Relaxed point defects in AgSn2Sb3 (Cc)

Each is one defect in a periodic cell, named by the atoms that it adds and removes. Nearby atoms may have rearranged, and its site needn't be the most stable one. Unless it was free, the lattice is the bulk crystal's, which may come from another functional.

One interstitial F atom (Ag12FSb36Sn24), relaxed in r2SCAN with the lattice free:
73
Lattice="-9.2922 -6.9218 -7.4445 -0.0011 -13.8356 -0.006 13.3133 13.8495 29.8063" pbc="T T T"
Ag -6.665 -14.967 -3.746
Sn -6.594 -10.386 -3.629
Sn -6.488 -5.801 -3.622
Sb -4.095 -14.898 -2.778
Sb -3.854 -10.318 -2.749
Sb -3.861 -5.931 -2.668
F -2.442 -3.293 -1.029
Ag -4.015 -5.852 0.03
Sn -0.077 -3.427 0.04
Sn -3.751 -15.03 0.068
Sn -3.969 -10.425 0.131
Sb -5.338 -12.778 0.991
Sb -1.205 -10.425 0.95
Sb -1.409 -5.801 0.959
Sb -5.166 -3.549 0.959
Sb -5.164 -8.054 1.091
Sb -1.13 -1.027 1.075
Sn -1.282 -10.381 3.826
Sn -1.146 -5.782 3.822
Ag -1.309 -1.151 3.758
Sb 1.466 -10.317 4.681
Sb -2.688 -8.043 4.693
Sb -2.525 -3.408 4.682
Sb 1.272 -1.142 4.704
Sb -2.477 -12.755 4.78
Sb 1.493 -5.828 4.786
Ag -2.612 -12.66 7.47
Ag 1.381 -5.757 7.482
Sn 1.376 -10.378 7.564
Sn -2.465 -8.047 7.561
Sn 1.491 -1.147 7.575
Sb 0.121 -3.527 8.416
Sb -0.036 1.125 8.447
Sb 0.188 -7.991 8.492
Ag 0.05 -8.087 11.183
Ag 4.005 -1.141 11.232
Sn 4.159 -5.793 11.295
Sn 0.05 -3.465 11.294
Sn 0.204 1.135 11.319
Sn 4.018 3.462 11.276
Sb 2.801 -3.408 12.145
Sb 2.615 -8.05 12.171
Sb 2.85 1.09 12.265
Sn 2.81 -8.101 15.047
Sn 2.703 -3.449 15.021
Ag 2.642 1.272 14.954
Sn 6.667 3.459 15.004
Sb 1.299 -5.791 15.872
Sb 5.456 -3.501 15.87
Sb 1.534 -1.04 15.922
Sb 5.255 1.12 15.863
Sb 5.489 5.858 15.908
Sb 1.457 3.438 16.084
Ag 5.399 5.798 18.598
Sn 5.547 1.116 18.727
Sn 5.372 -3.457 18.751
Sb 8.124 -3.4 19.605
Sb 3.957 -1.116 19.599
Sb 4.249 3.521 19.55
Sb 7.948 5.798 19.618
Sb 4.18 -5.85 19.666
Sb 8.187 1.06 19.688
Ag 4.051 -5.729 22.357
Ag 8.001 1.197 22.381
Sn 8.085 -3.45 22.488
Sn 4.184 -1.113 22.471
Sn 8.153 5.766 22.494
Sb 6.733 3.415 23.317
Sb 6.629 8.062 23.313
Sb 6.843 -1.068 23.374
Ag 10.677 5.754 26.052
Sn 10.815 1.158 26.18
Sn 10.704 10.396 26.587
